Relaxed structures: Fm-3m Cu(110) on P-62m Pt2Ge(10-10)

8 cells of Cu(110) on 3 of Pt2Ge(10-10), with [001] along [0001]; the film is strained by −0.3% and −0.6% in the plane and +0.6% along its normal. The learned potential PET-MAD placed the film on the substrate, for up to three pairs of terminations. DFT then relaxed up to 6 Å on each side of the interface, with the rest of the substrate held and the rest of the film rigid, and the same atoms of each slab alone.

The interface (Cu80Ge18Pt36), relaxed in r2SCAN+rVV10:
134
Lattice="3.548 0 0 0 20.1345 0 0 0 36" pbc="T T F"
Pt 3.512 1.505 6.577
Ge 1.739 6.393 6.557
Pt 3.512 8.217 6.577
Ge 1.739 13.105 6.557
Pt 3.512 14.928 6.577
Ge 1.739 19.816 6.557
Pt 1.738 3.821 6.914
Pt 1.738 10.533 6.914
Pt 1.738 17.244 6.914
Pt 3.51 5.72 8.254
Pt 3.51 12.432 8.254
Pt 3.51 19.143 8.254
Ge 3.515 3.205 8.527
Ge 3.515 9.917 8.527
Ge 3.515 16.628 8.527
Pt 1.736 1.286 8.707
Pt 1.736 7.998 8.707
Pt 1.736 14.709 8.707
Pt 1.739 4.239 10.157
Pt 1.739 10.95 10.157
Pt 1.739 17.662 10.157
Ge 1.851 6.584 10.587
Ge 1.851 13.296 10.587
Ge 1.851 20.007 10.587
Pt 3.529 2.062 10.795
Pt 3.529 8.774 10.795
Pt 3.529 15.485 10.795
Pt 0.012 12.199 12.033
Pt 3.544 5.367 12.084
Pt 3.545 18.799 12.163
Ge 1.752 3.216 12.392
Ge 1.761 9.936 12.355
Ge 1.815 16.733 12.407
Pt 1.762 0.834 12.846
Pt 1.758 7.526 12.784
Pt 1.759 14.359 12.806
Pt 3.539 9.197 14.238
Pt 1.774 11.508 14.201
Pt 1.766 4.725 14.293
Ge 3.537 6.534 14.365
Ge 3.542 13.273 14.394
Pt 1.761 18.117 14.401
Pt 3.541 2.465 14.49
Pt 3.536 15.8 14.54
Ge 3.538 19.957 14.492
Pt 1.763 7.465 15.8
Pt 1.765 0.728 15.983
Ge 1.762 9.849 16.016
Pt 1.766 13.81 16.033
Ge 1.774 3.259 16.224
Ge 1.762 16.373 16.226
Pt 3.534 5.442 16.719
Pt 3.536 11.507 16.669
Pt 3.536 18.484 16.719
Cu 1.76 7.103 18.228
Cu 1.761 19.759 18.232
Cu 1.759 2.055 18.273
Cu 1.76 4.534 18.299
Cu 1.76 9.782 18.305
Cu 1.762 12.405 18.261
Cu 1.761 14.873 18.297
Cu 1.761 17.328 18.337
Cu 3.534 5.888 19.433
Cu 3.534 8.445 19.43
Cu 3.535 11.033 19.442
Cu 3.534 0.871 19.488
Cu 3.534 3.38 19.512
Cu 3.536 13.549 19.49
Cu 3.535 16.066 19.545
Cu 3.535 18.546 19.497
Cu 1.76 7.196 20.711
Cu 1.761 9.711 20.743
Cu 1.76 2.154 20.752
Cu 1.76 4.68 20.767
Cu 1.761 12.241 20.751
Cu 1.761 14.766 20.765
Cu 1.761 17.282 20.807
Cu 1.761 19.78 20.763
Cu 3.535 0.911 22.021
Cu 3.534 3.425 22.026
Cu 3.534 5.955 21.993
Cu 3.535 8.453 21.998
Cu 3.535 10.965 21.998
Cu 3.535 13.493 22.02
Cu 3.535 16.007 22.048
Cu 3.535 18.531 22.032
Cu 1.761 2.169 23.276
Cu 1.76 4.69 23.271
Cu 1.76 7.203 23.262
Cu 1.761 9.712 23.267
Cu 1.761 12.229 23.267
Cu 1.761 14.745 23.283
Cu 1.761 17.267 23.291
Cu 1.761 19.792 23.277
Cu 3.535 0.908 24.54
Cu 3.535 3.425 24.54
Cu 3.535 5.942 24.54
Cu 3.535 8.459 24.54
Cu 3.535 10.976 24.54
Cu 3.535 13.493 24.54
Cu 3.535 16.009 24.54
Cu 3.535 18.526 24.54
Cu 1.76 2.167 25.783
Cu 1.76 4.684 25.783
Cu 1.76 7.201 25.783
Cu 1.76 9.717 25.783
Cu 1.76 12.234 25.783
Cu 1.76 14.751 25.783
Cu 1.76 17.268 25.783
Cu 1.76 19.785 25.783
Cu 3.535 0.911 27.027
Cu 3.535 3.427 27.027
Cu 3.535 5.944 27.027
Cu 3.535 8.461 27.027
Cu 3.535 10.978 27.027
Cu 3.535 13.495 27.027
Cu 3.535 16.011 27.027
Cu 3.535 18.528 27.027
Cu 1.759 2.165 28.321
Cu 1.759 4.682 28.321
Cu 1.759 7.199 28.321
Cu 1.759 9.716 28.321
Cu 1.759 12.232 28.321
Cu 1.759 14.749 28.321
Cu 1.759 17.266 28.321
Cu 1.759 19.783 28.321
Cu 3.532 0.905 29.467
Cu 3.532 3.422 29.467
Cu 3.532 5.939 29.467
Cu 3.532 8.456 29.467
Cu 3.532 10.973 29.467
Cu 3.532 13.489 29.467
Cu 3.532 16.006 29.467
Cu 3.532 18.523 29.467

The strained slab of Fm-3m Cu(110) alone (Cu80), relaxed in r2SCAN+rVV10:
80
Lattice="3.548 0 0 0 20.1345 0 0 0 25.6" pbc="T T F"
Cu 1.759 2.166 7.202
Cu 1.759 4.682 7.201
Cu 1.759 7.199 7.201
Cu 1.759 9.716 7.201
Cu 1.759 12.233 7.201
Cu 1.759 14.75 7.201
Cu 1.759 17.267 7.202
Cu 1.759 19.783 7.201
Cu 3.533 0.907 8.345
Cu 3.533 3.424 8.345
Cu 3.533 5.941 8.344
Cu 3.533 8.458 8.344
Cu 3.533 10.975 8.344
Cu 3.533 13.492 8.345
Cu 3.533 16.008 8.345
Cu 3.533 18.525 8.345
Cu 1.759 2.166 9.657
Cu 1.759 4.683 9.656
Cu 1.759 7.2 9.656
Cu 1.759 9.716 9.656
Cu 1.759 12.233 9.656
Cu 1.759 14.749 9.657
Cu 1.759 17.266 9.657
Cu 1.759 19.784 9.656
Cu 3.533 0.907 10.904
Cu 3.533 3.424 10.904
Cu 3.533 5.941 10.903
Cu 3.533 8.458 10.903
Cu 3.533 10.974 10.903
Cu 3.533 13.491 10.903
Cu 3.533 16.008 10.904
Cu 3.533 18.524 10.903
Cu 1.759 2.165 12.168
Cu 1.759 4.682 12.168
Cu 1.759 7.199 12.168
Cu 1.759 9.715 12.168
Cu 1.759 12.232 12.168
Cu 1.759 14.749 12.168
Cu 1.759 17.266 12.168
Cu 1.759 19.783 12.168
Cu 3.533 0.906 13.427
Cu 3.533 3.423 13.427
Cu 3.533 5.94 13.427
Cu 3.533 8.457 13.427
Cu 3.533 10.974 13.427
Cu 3.533 13.49 13.427
Cu 3.533 16.007 13.427
Cu 3.533 18.524 13.427
Cu 1.759 2.165 14.67
Cu 1.759 4.681 14.67
Cu 1.759 7.198 14.67
Cu 1.759 9.715 14.67
Cu 1.759 12.232 14.67
Cu 1.759 14.749 14.67
Cu 1.759 17.265 14.67
Cu 1.759 19.782 14.67
Cu 3.534 0.908 15.914
Cu 3.534 3.425 15.914
Cu 3.534 5.942 15.914
Cu 3.534 8.459 15.914
Cu 3.534 10.976 15.914
Cu 3.534 13.492 15.914
Cu 3.534 16.009 15.914
Cu 3.534 18.526 15.914
Cu 1.758 2.163 17.208
Cu 1.758 4.68 17.208
Cu 1.758 7.197 17.208
Cu 1.758 9.713 17.208
Cu 1.758 12.23 17.208
Cu 1.758 14.747 17.208
Cu 1.758 17.264 17.208
Cu 1.758 19.781 17.208
Cu 3.531 0.903 18.354
Cu 3.531 3.42 18.354
Cu 3.531 5.937 18.354
Cu 3.531 8.454 18.354
Cu 3.531 10.97 18.354
Cu 3.531 13.487 18.354
Cu 3.531 16.004 18.354
Cu 3.531 18.521 18.354
